Relaxed structures from a DFT study of these cases:
- the reaction Zn* + en(g) → Zn(en)* (en = ethylenediamine) at a top Zn atom (originally bonded to 4 Cl) on δ-ZnCl2(100)
- the reaction Zn(en)* + 2 Cl* → Zn vacancy + ZnCl2(en)(g) (en = ethylenediamine) at a top Zn atom (originally bonded to 4 Cl) on δ-ZnCl2(100)
- a top Zn atom (originally bonded to 4 Cl) carrying 1 en (en = ethylenediamine) on δ-ZnCl2(100)
- the etch reaction ZnCl2(s) + en(g) → ZnCl2(en)(g) (en = ethylenediamine) of bulk ZnCl2 (Pna21)
- the reaction Zn* + 2 Cl* + en(g) → Zn vacancy + ZnCl2(en)(g) (en = ethylenediamine) at a top Zn atom (originally bonded to 4 Cl) on δ-ZnCl2(100)
- the reaction Zn* + 2 Cl* → Zn vacancy + ZnCl2(g) at a top Zn atom (originally bonded to 4 Cl) on δ-ZnCl2(100)
- the vacancy left by removing a top Zn atom (originally bonded to 4 Cl) and 2 Cl on δ-ZnCl2(100)

They can include metastable forms and reference structures, such as a clean host or a free molecule. Learned potentials proposed many of the starting structures, and made any amorphous part.

A slab (48 Cl and 24 Zn atoms), relaxed in r2SCAN+rVV10 with the first 25 atoms held:
72
Lattice="14.2558 0 0 6.3256 12.7756 0 0 0 30" pbc="T T F"
Cl 6.195 4.799 6
Cl 2.006 2.344 6.452
Cl 12.91 4.214 7.251
Cl 17.442 6.959 7.283
Cl 15.6 10.086 7.442
Zn 5.166 5.854 7.519
Cl 10.482 6.869 7.508
Cl 8.412 10.094 7.647
Cl 7.174 0.684 7.755
Zn 14.795 3.113 7.762
Cl 14.066 0.387 8.644
Zn 17.054 8.763 8.643
Zn 15.07 12.024 8.582
Zn 12.102 5.801 8.713
Zn 9.831 8.683 8.748
Cl 10.554 0.621 8.873
Cl 4.771 3.65 9.021
Cl 8.427 3.988 9.052
Cl 6.236 7.026 9.148
Cl 18.858 10.069 9.106
Zn 7.963 11.846 9.054
Zn 6.776 2.445 9.185
Cl 13.71 7.322 9.242
Cl 11.514 10.148 9.256
Cl 3.399 0.429 9.473
Zn 18.571 12.204 9.768
Cl 15.346 3.517 9.915
Zn 3.105 2.538 10.23
Zn 7.904 5.89 10.198
Zn 13.258 9.259 10.384
Cl 11.493 4.566 10.537
Cl 16.613 7.709 10.641
Cl 14.693 11.062 10.59
Cl 9.34 7.591 10.699
Cl 7.477 10.649 10.926
Cl 6.324 1.29 11.104
Cl 18.712 12.623 12.003
Cl 7.126 5.121 12.203
Cl 5.512 8.405 12.308
Cl 9.395 2.186 12.398
Cl 3.597 3.035 12.407
Cl 14.563 5.63 12.378
Cl 10.774 11.546 12.419
Zn 12.389 5.043 12.57
Zn 17.533 8.203 12.649
Cl 13.414 8.982 12.641
Zn 8.558 11.3 12.799
Zn 7.3 1.65 13.12
Cl 1.161 0.428 13.408
Cl 16.506 10.024 13.514
Cl 11.026 6.531 13.629
Cl 12.64 3.16 13.825
Zn 18.099 11.563 13.946
Zn 2.728 1.888 14.172
Cl 3.248 6.531 14.202
Cl 8.583 9.495 14.184
Cl 13.781 12.432 14.231
Zn 10.559 2.416 14.32
Zn 6.467 8.68 14.327
Zn 7.592 4.879 14.432
Zn 15.473 5.53 14.451
Zn 12.535 8.001 14.481
Zn 11.653 11.705 14.504
Cl 6.297 2.995 14.656
Cl 10.91 0.41 15.333
Cl 5.361 10.463 15.273
Cl 15.934 3.513 15.428
Cl 4.028 0.55 15.522
Cl 9.478 4.084 15.476
Cl 6.789 6.732 15.508
Cl 14.061 6.831 15.724
Cl 11.75 9.759 15.712

A slab (2 C, 48 Cl, 8 H, 2 N and 24 Zn atoms), relaxed in r2SCAN+rVV10 with the first 25 atoms held:
84
Lattice="14.2558 0 0 6.3256 12.7756 0 0 0 30" pbc="T T F"
Cl 6.195 4.799 6
Cl 2.006 2.344 6.452
Cl 12.91 4.214 7.251
Cl 17.442 6.959 7.283
Cl 15.6 10.086 7.442
Zn 5.166 5.854 7.519
Cl 10.482 6.869 7.508
Cl 8.412 10.094 7.647
Cl 7.174 0.684 7.755
Zn 14.795 3.113 7.762
Cl 14.066 0.387 8.644
Zn 17.054 8.763 8.643
Zn 15.07 12.024 8.582
Zn 12.102 5.801 8.713
Zn 9.831 8.683 8.748
Cl 10.554 0.621 8.873
Cl 4.771 3.65 9.021
Cl 8.427 3.988 9.052
Cl 6.236 7.026 9.148
Cl 18.858 10.069 9.106
Zn 7.963 11.846 9.054
Zn 6.776 2.445 9.185
Cl 13.71 7.322 9.242
Cl 11.514 10.148 9.256
Cl 3.399 0.429 9.473
Zn 18.57 12.206 9.783
Cl 15.328 3.494 9.926
Zn 3.104 2.559 10.213
Zn 7.914 5.893 10.197
Zn 13.231 9.23 10.424
Cl 11.495 4.491 10.467
Cl 16.672 7.553 10.575
Cl 14.612 11.042 10.599
Cl 9.355 7.599 10.686
Cl 7.568 10.642 10.956
Cl 6.35 1.342 11.139
Cl 18.755 12.491 12.044
Cl 7.141 5.171 12.183
Cl 3.687 3.299 12.318
Cl 14.335 5.622 12.315
Cl 5.519 8.358 12.321
Cl 9.468 2.325 12.466
Zn 12.155 4.959 12.612
Zn 17.523 8.143 12.577
Cl 12.765 8.646 12.588
Zn 8.544 11.575 12.744
Cl 10.81 11.595 12.724
Cl 1.205 0.787 13.042
Zn 7.311 1.942 13.104
Cl 16.369 9.994 13.18
Cl 10.372 6.049 13.515
Cl 12.645 3.065 13.799
Zn 17.955 11.406 13.92
Zn 2.641 2.26 14.012
Cl 13.784 12.713 14.243
Zn 8.241 4.991 14.269
Cl 17.271 6.652 14.279
Zn 10.615 2.305 14.44
Zn 15.258 5.588 14.368
Zn 6.416 8.653 14.358
Cl 8.266 10.051 14.432
Cl 6.492 3.332 14.654
H 10.642 9.269 14.725
Zn 11.637 12.26 14.728
Zn 13.189 8.581 14.873
H 10.893 7.738 15.129
Cl 10.895 0.243 15.354
Cl 15.784 3.639 15.414
Cl 7.285 6.84 15.426
N 11.195 8.689 15.356
Cl 19.201 10.1 15.37
Cl 3.897 1.105 15.528
Cl 13.554 6.412 15.626
Cl 9.573 3.761 15.823
Cl 14.502 9.801 16.11
N 11.764 11.308 16.521
H 9.721 10.811 16.585
H 12.666 10.808 16.575
C 10.856 8.986 16.768
C 10.651 10.465 17.037
H 9.935 8.47 17.051
H 11.865 12.114 17.133
H 11.665 8.597 17.391
H 10.56 10.591 18.117

A slab (2 C, 48 Cl, 8 H, 2 N and 24 Zn atoms), relaxed in r2SCAN+rVV10 with the first 25 atoms held:
84
Lattice="14.2558 0 0 6.3256 12.7756 0 0 0 30" pbc="T T F"
Cl 6.195 4.799 6
Cl 2.006 2.344 6.452
Cl 12.91 4.214 7.251
Cl 17.442 6.959 7.283
Cl 15.6 10.086 7.442
Zn 5.166 5.854 7.519
Cl 10.482 6.869 7.508
Cl 8.412 10.094 7.647
Cl 7.174 0.684 7.755
Zn 14.795 3.113 7.762
Cl 14.066 0.387 8.644
Zn 17.054 8.763 8.643
Zn 15.07 12.024 8.582
Zn 12.102 5.801 8.713
Zn 9.831 8.683 8.748
Cl 10.554 0.621 8.873
Cl 4.771 3.65 9.021
Cl 8.427 3.988 9.052
Cl 6.236 7.026 9.148
Cl 18.858 10.069 9.106
Zn 7.963 11.846 9.054
Zn 6.776 2.445 9.185
Cl 13.71 7.322 9.242
Cl 11.514 10.148 9.256
Cl 3.399 0.429 9.473
Zn 18.565 12.203 9.764
Cl 15.334 3.536 9.907
Zn 3.091 2.541 10.208
Zn 7.934 5.907 10.166
Zn 13.258 9.254 10.388
Cl 11.449 4.518 10.476
Cl 16.602 7.693 10.622
Cl 14.722 11.046 10.589
Cl 9.361 7.604 10.695
Cl 7.548 10.735 10.999
Cl 6.272 1.296 11.123
Cl 18.767 12.512 12.016
Cl 7.214 5.195 12.199
Cl 5.504 8.415 12.244
Cl 14.48 5.725 12.308
Cl 9.32 1.927 12.424
Cl 3.439 3.023 12.415
Zn 12.366 4.954 12.5
Zn 17.538 8.169 12.619
Cl 13.199 9.129 12.642
Zn 8.57 11.337 12.909
Cl 10.708 11.898 13.087
Zn 7.208 1.432 13.214
Cl 16.49 9.951 13.546
Cl 12.626 2.998 13.606
Cl 11.024 6.409 13.603
Cl 1.061 0.28 13.87
Zn 18.131 11.449 13.946
Cl 8.61 9.31 14.017
Cl 3.292 6.432 14.097
Zn 2.488 2.043 14.223
Zn 10.58 2.264 14.247
Zn 6.493 8.529 14.255
Zn 7.757 4.823 14.384
Zn 15.444 5.621 14.355
Zn 12.52 7.912 14.418
Cl 6.357 3.061 14.579
Cl 13.541 12.436 14.593
Cl 5.394 10.3 15.271
Cl 11.024 0.315 15.356
Cl 15.537 3.623 15.382
Zn 11.2 11.9 15.429
Cl 9.591 3.954 15.459
Cl 6.873 6.648 15.499
Cl 14.171 6.95 15.677
Cl 3.931 1.435 15.809
Cl 11.734 9.396 15.867
H 8.588 11.773 16.055
H 9.287 10.323 16.355
N 9.41 11.326 16.453
H 12.866 11.656 17.442
N 11.954 12.096 17.39
H 5.75 0.31 17.579
H 3.01 0.006 17.936
C 9.57 11.719 17.866
H 11.21 10.402 18.334
C 11.001 11.471 18.329
H 8.881 11.176 18.518
H 11.124 11.847 19.347

A slab (2 C, 48 Cl, 8 H, 2 N and 24 Zn atoms), relaxed in r2SCAN+rVV10 with the first 25 atoms held:
84
Lattice="14.2558 0 0 6.3256 12.7756 0 0 0 30" pbc="T T F"
Cl 6.195 4.799 6
Cl 2.006 2.344 6.452
Cl 12.91 4.214 7.251
Cl 17.442 6.959 7.283
Cl 15.6 10.086 7.442
Zn 5.166 5.854 7.519
Cl 10.482 6.869 7.508
Cl 8.412 10.094 7.647
Cl 7.174 0.684 7.755
Zn 14.795 3.113 7.762
Cl 14.066 0.387 8.644
Zn 17.054 8.763 8.643
Zn 15.07 12.024 8.582
Zn 12.102 5.801 8.713
Zn 9.831 8.683 8.748
Cl 10.554 0.621 8.873
Cl 4.771 3.65 9.021
Cl 8.427 3.988 9.052
Cl 6.236 7.026 9.148
Cl 18.858 10.069 9.106
Zn 7.963 11.846 9.054
Zn 6.776 2.445 9.185
Cl 13.71 7.322 9.242
Cl 11.514 10.148 9.256
Cl 3.399 0.429 9.473
Zn 18.575 12.205 9.745
Cl 15.359 3.519 9.914
Zn 7.887 5.875 10.206
Zn 3.118 2.528 10.286
Cl 11.509 4.449 10.439
Zn 13.231 9.241 10.412
Cl 16.635 7.632 10.601
Cl 14.713 10.994 10.577
Cl 9.364 7.54 10.685
Cl 6.237 1.273 11.043
Cl 7.79 10.708 11.028
Cl 18.777 12.627 11.972
Cl 7.059 5.118 12.207
Cl 5.569 8.428 12.22
Cl 9.405 2.405 12.279
Cl 14.458 5.731 12.3
Cl 3.49 3.029 12.484
Zn 12.376 4.884 12.473
Zn 17.618 8.127 12.562
Cl 13.196 9.016 12.71
Zn 7.324 1.688 12.956
Zn 8.821 11.369 12.995
Cl 11.017 11.814 13.209
Cl 16.587 9.988 13.376
Cl 1.191 0.38 13.502
Cl 10.899 6.28 13.522
Cl 12.644 3.039 13.743
Cl 14.24 12.454 13.743
Zn 18.215 11.501 13.864
Cl 8.624 9.367 14.102
Zn 10.546 2.332 14.224
Cl 17.486 6.532 14.172
Zn 15.41 5.612 14.344
Zn 6.523 8.601 14.252
Zn 2.588 1.993 14.354
Zn 7.599 4.771 14.412
Zn 12.281 7.792 14.425
Cl 6.31 2.86 14.61
Zn 12.608 11.19 14.959
Cl 5.366 10.345 15.249
Cl 10.989 0.342 15.276
Cl 15.591 3.67 15.401
Cl 9.442 3.909 15.508
Cl 6.781 6.641 15.456
H 15.181 10.7 15.456
Cl 14.007 6.901 15.658
Cl 11.408 9.293 15.839
N 14.348 10.373 15.938
H 14.401 9.358 15.958
Cl 3.597 1.164 16.098
H 5.97 0.611 16.296
N 12.529 12.438 16.584
H 8.218 0.183 16.684
H 11.772 12.162 17.202
C 14.298 10.914 17.309
C 13.837 12.362 17.263
H 15.267 10.848 17.81
H 13.584 10.311 17.875
H 7.466 0 18.273

A slab (2 C, 48 Cl, 8 H, 2 N and 24 Zn atoms), relaxed in r2SCAN+rVV10 with the first 25 atoms held:
84
Lattice="14.2558 0 0 6.3256 12.7756 0 0 0 30" pbc="T T F"
Cl 6.195 4.799 6
Cl 2.006 2.344 6.452
Cl 12.91 4.214 7.251
Cl 17.442 6.959 7.283
Cl 15.6 10.086 7.442
Zn 5.166 5.854 7.519
Cl 10.482 6.869 7.508
Cl 8.412 10.094 7.647
Cl 7.174 0.684 7.755
Zn 14.795 3.113 7.762
Cl 14.066 0.387 8.644
Zn 17.054 8.763 8.643
Zn 15.07 12.024 8.582
Zn 12.102 5.801 8.713
Zn 9.831 8.683 8.748
Cl 10.554 0.621 8.873
Cl 4.771 3.65 9.021
Cl 8.427 3.988 9.052
Cl 6.236 7.026 9.148
Cl 18.858 10.069 9.106
Zn 7.963 11.846 9.054
Zn 6.776 2.445 9.185
Cl 13.71 7.322 9.242
Cl 11.514 10.148 9.256
Cl 3.399 0.429 9.473
Zn 18.563 12.201 9.755
Cl 15.329 3.524 9.922
Zn 3.088 2.548 10.193
Zn 7.924 5.902 10.187
Cl 11.535 4.524 10.518
Zn 13.221 9.247 10.455
Cl 14.7 11.048 10.589
Cl 9.363 7.584 10.703
Cl 16.642 7.667 10.65
Cl 7.457 10.617 10.923
Cl 6.326 1.297 11.108
Cl 18.712 12.562 12.006
Cl 7.231 5.128 12.23
Cl 9.442 2.15 12.395
Cl 3.605 3.094 12.362
Cl 5.437 8.322 12.387
Zn 12.444 5.026 12.536
Cl 14.617 5.645 12.467
Cl 10.716 11.637 12.475
Cl 12.953 8.855 12.585
Zn 17.437 8.167 12.702
Zn 8.502 11.301 12.786
Zn 7.336 1.684 13.092
Cl 1.131 0.445 13.394
Cl 16.394 10.047 13.476
Cl 11.024 6.391 13.614
Cl 12.706 3.069 13.721
Zn 18.051 11.524 13.929
Zn 2.704 1.926 14.067
Cl 13.738 12.41 14.178
Zn 10.631 2.409 14.305
Cl 8.567 9.565 14.256
Zn 6.476 8.641 14.361
Zn 7.746 4.89 14.451
Cl 17.221 6.751 14.497
Zn 11.559 11.839 14.537
Zn 15.377 5.368 14.567
Cl 6.393 3.02 14.653
H 13.505 9.681 14.798
Cl 10.898 0.379 15.331
Zn 12.189 7.397 15.324
H 14.441 8.489 15.319
Cl 5.278 10.397 15.282
Cl 4.042 0.796 15.524
Cl 1.797 3.423 15.504
Cl 9.563 4.011 15.545
Cl 6.847 6.704 15.529
N 13.556 8.954 15.51
Cl 13.784 5.877 16.105
H 11.116 9.775 16.21
N 11.488 10.738 16.233
H 10.775 11.257 16.741
Cl 10.629 7.755 16.847
H 13.309 11.648 16.759
C 13.594 9.51 16.887
C 12.741 10.764 17.048
H 14.619 9.767 17.163
H 13.246 8.728 17.562
H 12.487 10.86 18.105

A slab (46 Cl and 23 Zn atoms), relaxed in r2SCAN+rVV10 with the first 25 atoms held:
69
Lattice="14.2558 0 0 6.3256 12.7756 0 0 0 30" pbc="T T F"
Cl 6.195 4.799 6
Cl 2.006 2.344 6.452
Cl 12.91 4.214 7.251
Cl 17.442 6.959 7.283
Cl 15.6 10.086 7.442
Zn 5.166 5.854 7.519
Cl 10.482 6.869 7.508
Cl 8.412 10.094 7.647
Cl 7.174 0.684 7.755
Zn 14.795 3.113 7.762
Cl 14.066 0.387 8.644
Zn 17.054 8.763 8.643
Zn 15.07 12.024 8.582
Zn 12.102 5.801 8.713
Zn 9.831 8.683 8.748
Cl 10.554 0.621 8.873
Cl 4.771 3.65 9.021
Cl 8.427 3.988 9.052
Cl 6.236 7.026 9.148
Cl 18.858 10.069 9.106
Zn 7.963 11.846 9.054
Zn 6.776 2.445 9.185
Cl 13.71 7.322 9.242
Cl 11.514 10.148 9.256
Cl 3.399 0.429 9.473
Zn 18.563 12.194 9.799
Cl 15.302 3.565 9.887
Zn 3.048 2.557 10.1
Zn 7.761 5.805 10.306
Cl 11.769 4.305 10.402
Zn 13.256 9.237 10.409
Cl 14.73 10.994 10.602
Cl 9.36 7.435 10.68
Cl 16.645 7.71 10.673
Cl 6.406 1.232 11.092
Cl 7.892 10.767 11.062
Cl 6.508 5.351 12.128
Cl 18.58 12.363 12.066
Cl 3.461 3.239 12.231
Cl 5.672 8.64 12.218
Cl 9.087 3.568 12.383
Cl 14.511 5.405 12.531
Zn 11.322 4.358 12.602
Zn 17.752 8.136 12.61
Cl 12.96 8.994 12.664
Zn 7.431 1.842 12.967
Zn 8.638 11.571 13.075
Cl 0.847 0.488 13.579
Zn 13.257 6.978 13.633
Cl 4.132 0.066 13.704
Cl 8.907 0.372 13.734
Cl 12.289 2.701 13.722
Cl 16.633 9.798 13.692
Zn 2.655 1.859 13.828
Cl 11.088 6.251 13.769
Cl 3.6 6.36 14.043
Zn 7.71 4.66 14.137
Cl 8.916 9.567 14.091
Zn 18.307 11.273 14.129
Zn 6.849 8.57 14.154
Zn 15.849 5.374 14.412
Cl 6.22 2.915 14.519
Zn 10.424 1.8 14.779
Cl 7.381 6.628 15.258
Cl 5.639 10.125 15.339
Cl 2.015 3.377 15.424
Cl 14.459 6.831 15.56
Cl 9.372 3.577 15.703
Cl 11.554 0.056 15.761

A slab (46 Cl and 23 Zn atoms), relaxed in r2SCAN+rVV10 with the first 25 atoms held:
69
Lattice="14.2558 0 0 6.3256 12.7756 0 0 0 30" pbc="T T F"
Cl 6.195 4.799 6
Cl 2.006 2.344 6.452
Cl 12.91 4.214 7.251
Cl 17.442 6.959 7.283
Cl 15.6 10.086 7.442
Zn 5.166 5.854 7.519
Cl 10.482 6.869 7.508
Cl 8.412 10.094 7.647
Cl 7.174 0.684 7.755
Zn 14.795 3.113 7.762
Cl 14.066 0.387 8.644
Zn 17.054 8.763 8.643
Zn 15.07 12.024 8.582
Zn 12.102 5.801 8.713
Zn 9.831 8.683 8.748
Cl 10.554 0.621 8.873
Cl 4.771 3.65 9.021
Cl 8.427 3.988 9.052
Cl 6.236 7.026 9.148
Cl 18.858 10.069 9.106
Zn 7.963 11.846 9.054
Zn 6.776 2.445 9.185
Cl 13.71 7.322 9.242
Cl 11.514 10.148 9.256
Cl 3.399 0.429 9.473
Zn 18.556 12.197 9.763
Cl 15.285 3.548 9.9
Zn 3.069 2.553 10.12
Zn 7.883 5.872 10.218
Cl 11.515 4.407 10.437
Zn 13.271 9.273 10.386
Cl 16.661 7.633 10.616
Cl 14.761 11.001 10.596
Cl 9.372 7.538 10.695
Cl 6.255 1.285 11.08
Cl 7.804 10.794 11.082
Cl 18.567 12.462 12.01
Cl 7.006 5.107 12.161
Cl 5.666 8.495 12.215
Cl 9.336 2.203 12.337
Cl 3.373 3.265 12.26
Cl 14.454 5.663 12.44
Zn 12.257 4.665 12.52
Zn 17.723 8.137 12.554
Cl 12.853 9.203 12.645
Zn 7.284 1.344 13.137
Zn 8.532 11.558 13.116
Cl 16.492 9.764 13.524
Cl 4.028 0.047 13.692
Cl 0.755 0.474 13.672
Cl 11.19 6.293 13.683
Zn 13.219 7.319 13.738
Zn 2.578 1.837 13.822
Cl 12.614 2.911 13.815
Cl 3.532 6.33 13.973
Zn 18.021 11.376 13.978
Cl 8.716 9.574 14.209
Cl 13.995 12.275 14.173
Zn 10.45 2.167 14.28
Zn 6.633 8.633 14.261
Zn 7.527 4.675 14.362
Zn 15.789 5.411 14.417
Cl 6.185 2.852 14.548
Cl 5.36 10.291 15.245
Cl 10.971 0.255 15.372
Cl 1.847 3.404 15.383
Cl 9.42 3.896 15.42
Cl 6.936 6.664 15.396
Cl 14.471 6.928 15.559

A slab (46 Cl and 23 Zn atoms), relaxed in r2SCAN+rVV10 with the first 25 atoms held:
69
Lattice="14.2558 0 0 6.3256 12.7756 0 0 0 30" pbc="T T F"
Cl 6.195 4.799 6
Cl 2.006 2.344 6.452
Cl 12.91 4.214 7.251
Cl 17.442 6.959 7.283
Cl 15.6 10.086 7.442
Zn 5.166 5.854 7.519
Cl 10.482 6.869 7.508
Cl 8.412 10.094 7.647
Cl 7.174 0.684 7.755
Zn 14.795 3.113 7.762
Cl 14.066 0.387 8.644
Zn 17.054 8.763 8.643
Zn 15.07 12.024 8.582
Zn 12.102 5.801 8.713
Zn 9.831 8.683 8.748
Cl 10.554 0.621 8.873
Cl 4.771 3.65 9.021
Cl 8.427 3.988 9.052
Cl 6.236 7.026 9.148
Cl 18.858 10.069 9.106
Zn 7.963 11.846 9.054
Zn 6.776 2.445 9.185
Cl 13.71 7.322 9.242
Cl 11.514 10.148 9.256
Cl 3.399 0.429 9.473
Cl 15.603 4.075 9.623
Zn 18.58 12.205 9.731
Zn 7.908 5.883 10.135
Zn 2.852 2.49 10.286
Cl 11.534 4.31 10.389
Zn 13.266 9.267 10.387
Cl 14.773 10.971 10.603
Cl 9.407 7.53 10.669
Cl 16.63 7.738 10.699
Cl 7.557 10.731 11.034
Cl 6.375 1.196 11.066
Cl 0.865 1.502 11.774
Cl 18.328 12.715 11.915
Cl 3.766 3.226 12.248
Cl 14.389 5.576 12.377
Cl 5.655 8.447 12.351
Zn 12.263 4.462 12.48
Cl 7.538 5.421 12.452
Cl 9.34 2.341 12.554
Cl 12.826 9.105 12.643
Zn 17.701 8.078 12.662
Zn 7.364 1.196 13.111
Zn 7.956 11.133 13.228
Zn 2.315 1.908 13.407
Cl 11.103 6.089 13.611
Zn 7.262 7.485 13.615
Zn 13.093 7.178 13.679
Cl 16.829 9.812 13.809
Cl 12.642 2.837 13.938
Cl 8.846 9.056 13.893
Zn 18.256 11.575 13.87
Cl 3.418 6.245 14.027
Cl 9.477 12.64 13.992
Cl 13.972 12.13 14.161
Zn 15.658 5.304 14.37
Zn 10.514 2.113 14.463
Cl 6.225 2.7 14.532
Cl 6.129 11.294 14.613
Zn 7.661 4.357 14.749
Cl 1.639 3.231 15.178
Cl 10.953 0.155 15.454
Cl 14.314 6.78 15.529
Cl 6.968 6.361 15.578
Cl 9.544 3.711 15.809

A slab (46 Cl and 23 Zn atoms), relaxed in r2SCAN+rVV10 with the first 25 atoms held:
69
Lattice="14.2558 0 0 6.3256 12.7756 0 0 0 30" pbc="T T F"
Cl 6.195 4.799 6
Cl 2.006 2.344 6.452
Cl 12.91 4.214 7.251
Cl 17.442 6.959 7.283
Cl 15.6 10.086 7.442
Zn 5.166 5.854 7.519
Cl 10.482 6.869 7.508
Cl 8.412 10.094 7.647
Cl 7.174 0.684 7.755
Zn 14.795 3.113 7.762
Cl 14.066 0.387 8.644
Zn 17.054 8.763 8.643
Zn 15.07 12.024 8.582
Zn 12.102 5.801 8.713
Zn 9.831 8.683 8.748
Cl 10.554 0.621 8.873
Cl 4.771 3.65 9.021
Cl 8.427 3.988 9.052
Cl 6.236 7.026 9.148
Cl 18.858 10.069 9.106
Zn 7.963 11.846 9.054
Zn 6.776 2.445 9.185
Cl 13.71 7.322 9.242
Cl 11.514 10.148 9.256
Cl 3.399 0.429 9.473
Cl 15.544 3.977 9.69
Zn 18.583 12.207 9.736
Zn 7.911 5.885 10.143
Zn 2.945 2.514 10.231
Cl 11.528 4.315 10.389
Zn 13.264 9.267 10.391
Cl 14.763 10.978 10.603
Cl 9.419 7.523 10.667
Cl 16.62 7.752 10.703
Cl 7.597 10.692 11.012
Cl 6.355 1.215 11.067
Cl 0.796 1.343 11.87
Cl 18.216 12.687 11.91
Cl 3.71 3.213 12.252
Cl 5.634 8.464 12.344
Cl 14.373 5.582 12.384
Zn 12.243 4.474 12.487
Cl 7.516 5.445 12.45
Cl 9.311 2.372 12.56
Cl 12.825 9.11 12.646
Zn 17.686 8.088 12.675
Zn 7.341 1.222 13.121
Zn 7.946 11.199 13.196
Zn 2.272 1.878 13.417
Cl 11.089 6.103 13.617
Zn 7.25 7.525 13.616
Zn 13.083 7.186 13.689
Cl 12.616 2.843 13.937
Cl 8.825 9.094 13.885
Cl 16.822 9.802 13.853
Zn 18.242 11.581 13.883
Cl 3.409 6.236 14.015
Cl 9.5 12.637 14.021
Cl 13.952 12.153 14.161
Zn 15.647 5.302 14.375
Zn 10.49 2.125 14.466
Cl 6.196 2.732 14.525
Cl 6.121 11.319 14.597
Zn 7.642 4.382 14.747
Cl 1.625 3.231 15.183
Cl 10.924 0.165 15.456
Cl 14.309 6.784 15.534
Cl 6.955 6.388 15.574
Cl 9.519 3.724 15.811

A molecule (2 C, 2 Cl, 8 H, 2 N and 1 Zn atoms), relaxed in r2SCAN+rVV10:
15
pbc="F F F"
Zn -0.595 -1.503 -0.721
Cl -1.782 -1.036 -2.477
Cl 0.086 -3.216 0.418
N 1.113 -0.229 -0.863
C 1.067 0.661 0.31
C -0.366 1.114 0.54
N -1.224 -0.068 0.731
H 1.967 -0.773 -0.882
H 1.053 0.295 -1.731
H 1.72 1.532 0.206
H 1.413 0.082 1.169
H -0.732 1.64 -0.344
H -0.406 1.806 1.386
H -1.112 -0.465 1.658
H -2.202 0.16 0.601

A slab (46 Cl and 23 Zn atoms), relaxed in r2SCAN+rVV10 with the first 25 atoms held:
69
Lattice="14.2558 0 0 6.3256 12.7756 0 0 0 30" pbc="T T F"
Cl 6.195 4.799 6
Cl 2.006 2.344 6.452
Cl 12.91 4.214 7.251
Cl 17.442 6.959 7.283
Cl 15.6 10.086 7.442
Zn 5.166 5.854 7.519
Cl 10.482 6.869 7.508
Cl 8.412 10.094 7.647
Cl 7.174 0.684 7.755
Zn 14.795 3.113 7.762
Cl 14.066 0.387 8.644
Zn 17.054 8.763 8.643
Zn 15.07 12.024 8.582
Zn 12.102 5.801 8.713
Zn 9.831 8.683 8.748
Cl 10.554 0.621 8.873
Cl 4.771 3.65 9.021
Cl 8.427 3.988 9.052
Cl 6.236 7.026 9.148
Cl 18.858 10.069 9.106
Zn 7.963 11.846 9.054
Zn 6.776 2.445 9.185
Cl 13.71 7.322 9.242
Cl 11.514 10.148 9.256
Cl 3.399 0.429 9.473
Cl 15.309 3.556 9.901
Zn 18.589 12.249 9.901
Zn 3.047 2.555 10.121
Zn 7.83 5.839 10.251
Zn 13.195 9.188 10.438
Cl 11.889 4.446 10.532
Cl 14.424 11.106 10.58
Cl 9.336 7.514 10.687
Cl 16.551 7.808 10.655
Cl 7.584 10.75 11.049
Cl 6.667 1.598 11.312
Cl 13.1 0.506 11.819
Cl 9.864 2.329 12.213
Cl 6.982 4.977 12.192
Cl 17.168 11.014 12.155
Cl 3.563 3.207 12.253
Cl 5.506 8.156 12.297
Zn 17.61 8.796 12.394
Cl 11.034 11.588 12.393
Cl 15.028 5.549 12.549
Cl 12.894 8.639 12.641
Zn 11.233 4.099 12.675
Zn 8.841 11.352 12.844
Zn 5.953 0.524 13.194
Zn 18.592 12.109 13.585
Cl 10.285 5.884 13.69
Zn 14.53 7.477 13.665
Cl 1.583 0.348 13.92
Zn 2.937 2.15 14.146
Cl 12.767 3.188 14.097
Zn 8.144 5.226 14.127
Cl 8.799 9.449 14.098
Cl 14.194 12.482 14.1
Zn 9.281 1.484 14.22
Zn 6.653 8.734 14.159
Cl 16.506 8.378 14.33
Zn 14.455 4.607 14.542
Cl 5.461 10.584 14.898
Cl 4.964 1.539 14.965
Cl 11.094 0.452 15.184
Cl 8.311 3.26 15.321
Cl 6.947 6.774 15.345
Cl 1.905 3.562 15.596
Cl 13.729 6.497 15.597

A slab (46 Cl and 23 Zn atoms), relaxed in r2SCAN+rVV10 with the first 25 atoms held:
69
Lattice="14.2558 0 0 6.3256 12.7756 0 0 0 30" pbc="T T F"
Cl 6.195 4.799 6
Cl 2.006 2.344 6.452
Cl 12.91 4.214 7.251
Cl 17.442 6.959 7.283
Cl 15.6 10.086 7.442
Zn 5.166 5.854 7.519
Cl 10.482 6.869 7.508
Cl 8.412 10.094 7.647
Cl 7.174 0.684 7.755
Zn 14.795 3.113 7.762
Cl 14.066 0.387 8.644
Zn 17.054 8.763 8.643
Zn 15.07 12.024 8.582
Zn 12.102 5.801 8.713
Zn 9.831 8.683 8.748
Cl 10.554 0.621 8.873
Cl 4.771 3.65 9.021
Cl 8.427 3.988 9.052
Cl 6.236 7.026 9.148
Cl 18.858 10.069 9.106
Zn 7.963 11.846 9.054
Zn 6.776 2.445 9.185
Cl 13.71 7.322 9.242
Cl 11.514 10.148 9.256
Cl 3.399 0.429 9.473
Zn 18.579 12.21 9.783
Cl 15.276 3.521 9.915
Zn 3.045 2.558 10.128
Zn 7.862 5.854 10.229
Cl 11.63 4.382 10.407
Zn 13.194 9.197 10.441
Cl 16.684 7.663 10.632
Cl 14.623 10.988 10.613
Cl 9.346 7.534 10.693
Cl 7.652 10.755 11.032
Cl 6.708 1.633 11.314
Cl 18.963 12.613 11.983
Cl 9.854 2.25 12.224
Cl 3.533 3.348 12.221
Cl 7.145 5.031 12.253
Cl 14.439 5.729 12.348
Cl 5.664 8.36 12.289
Cl 11.029 11.789 12.357
Zn 11.588 3.675 12.58
Zn 17.67 8.183 12.609
Cl 12.487 8.816 12.591
Zn 8.851 11.48 12.828
Zn 5.94 0.679 13.25
Cl 16.628 10.055 13.366
Cl 10.657 5.754 13.55
Zn 12.812 6.807 13.518
Cl 1.487 0.505 13.713
Zn 18.247 11.545 13.892
Cl 13.078 3.071 13.989
Zn 2.855 2.264 14.096
Zn 8.367 5.256 14.132
Cl 8.89 9.606 14.12
Cl 17.473 6.597 14.221
Zn 6.776 8.774 14.211
Cl 14.132 12.613 14.22
Zn 9.388 1.474 14.283
Zn 15.452 5.507 14.393
Cl 4.886 1.7 14.964
Cl 5.557 10.461 15.181
Cl 11.101 0.376 15.294
Cl 8.598 3.366 15.377
Cl 7.282 6.834 15.366
Cl 1.842 3.671 15.548
Cl 13.815 6.69 15.539
